Relaxed surfaces of AgInSe2 (I-42d)

Miller indices refer to the conventional cell with roughly a = 6.2 Å, c = 11.9 Å. A slab's termination, or an adsorbate's site, needn't be the most stable one. Unless it was free, the lattice is the bulk crystal's, which may come from another functional.

A (101) slab (6 Ag, 6 In and 12 Se atoms), relaxed in r2SCAN with the first 10 atoms held:
24
Lattice="6.1499 0 0 -3.075 6.686 0 0 0 30.0627" pbc="T T F"
Ag 3.075 2.636 11.941
Se 1.537 0.591 12.661
In 0 5.272 13.306
Se 4.655 3.247 13.989
In 0 1.222 14.671
Se 1.537 5.902 15.316
Ag 3.075 3.858 16.037
Se 1.495 1.833 16.719
Ag 0 6.494 17.402
Se -1.537 4.449 18.122
Se 1.634 3.421 7.309
Se -1.557 5.97 8.298
In 2.69 1.532 8.57
In -0.006 4.082 9.163
Se 4.766 1.959 9.989
Ag -2.892 6.479 10.497
Se 1.473 4.652 11.259
In 0.015 2.47 18.768
Se 4.712 0.389 19.417
In 3.177 5.09 20.23
Se 1.684 2.954 20.734
Ag 2.779 0.449 21.106
Ag -0.085 4.304 21.839
Se -1.962 5.768 22.486

A (110) slab (6 Ag, 6 In and 12 Se atoms), relaxed in r2SCAN:
24
Lattice="7.3593 0 0 -2.2199 7.0165 0 0 0 25.3314" pbc="T T F"
Se -0.984 6.069 6.733
Se 3.756 2.665 7.313
In 5.978 3.866 7.832
Ag 3.252 0.095 7.921
Ag -1.898 6.774 9.054
Se 0.129 2.493 9.396
In 2.542 3.491 9.446
Se 2.809 6.096 9.549
Ag -1.102 3.525 11.533
Se -0.934 6.185 11.512
In 3.766 0.001 11.648
Se 3.759 2.612 11.596
In 0.087 0.001 13.683
Se 0.08 2.612 13.735
Ag 2.578 3.525 13.799
Se 2.745 6.185 13.82
Se -0.871 6.096 15.782
Se 3.809 2.493 15.935
In 6.221 3.491 15.885
Ag 1.781 6.774 16.277
Ag 6.932 0.095 17.411
In 2.298 3.866 17.5
Se 0.076 2.665 18.019
Se 2.696 6.069 18.598

A (102) slab (10 Ag, 10 In and 20 Se atoms), relaxed in r2SCAN:
40
Lattice="6.1499 0 0 0 17.0961 0 0 0 23.0014" pbc="T T F"
Se 4.569 2.213 6.758
Se 4.791 6.336 7.042
Se 4.468 14.888 7.008
Se 4.636 10.497 7.306
Ag 5.588 0.023 7.689
Ag 5.731 12.851 7.839
In 5.774 4.071 7.862
In 5.841 8.4 8.101
Ag 3.523 1.944 9.124
Ag 3.317 6.099 9.232
In 3.2 14.926 9.181
Se 1.643 17.057 9.219
In 3.103 10.702 9.399
Se 1.627 12.797 9.438
Se 1.605 4.063 9.473
Se 1.814 8.377 9.48
In 0.16 16.981 11.327
Ag 6.128 8.29 11.432
Se 4.643 14.957 11.44
Se 4.733 1.986 11.501
Se 4.669 10.535 11.501
Se 4.643 6.112 11.561
Ag 6.128 12.779 11.569
In 0.16 4.088 11.675
Se 1.814 12.692 13.522
Se 1.605 17.006 13.528
Se 1.627 8.272 13.563
In 3.103 10.367 13.603
Se 1.643 4.013 13.782
In 3.2 6.143 13.82
Ag 3.317 14.97 13.769
Ag 3.523 2.029 13.878
In 5.841 12.669 14.9
In 5.774 16.998 15.139
Ag 5.731 8.218 15.162
Ag 5.588 3.95 15.312
Se 4.636 10.573 15.696
Se 4.468 6.181 15.994
Se 4.791 14.733 15.959
Se 4.569 1.759 16.243

A (211) slab (8 Ag, 8 In and 16 Se atoms), relaxed in r2SCAN with the first 14 atoms held:
32
Lattice="7.3593 0 0 -0.3498 11.3877 0 0 0 26.0856" pbc="T T F"
Se 6.005 3.212 10.847
In 7.009 9.727 11.219
Se 4.545 10.504 11.572
Ag 5.9 5.654 11.889
Se 3.4 6.476 12.261
Ag 4.79 1.582 12.559
Se 2.29 2.426 12.875
In 3.33 8.897 13.229
Se 0.865 9.696 13.527
In 2.22 4.824 13.899
Se 7.115 5.601 14.252
Ag 1.11 0.751 14.568
Se 5.969 1.573 14.94
Ag 7.009 8.066 15.238
Se 4.635 1.114 7.065
Ag 6.741 0.414 8.16
In 4.402 2.872 8.867
Se 2.205 4.17 8.931
Ag 3.72 11.203 9.238
Se 0.986 11.385 9.631
Se 6.691 7.485 10.023
In 1.126 2.453 10.54
Ag 1.481 6.304 10.515
In 5.5 3.999 15.369
Se 4.539 8.999 15.491
Se 3.29 4.819 16.273
Ag 2.756 7.468 16.56
In 4.269 11.36 16.665
Se 2.228 0.848 16.991
Se 0.569 7.808 17.748
In 0.362 10.291 17.745
Se 5.653 11.335 18.782
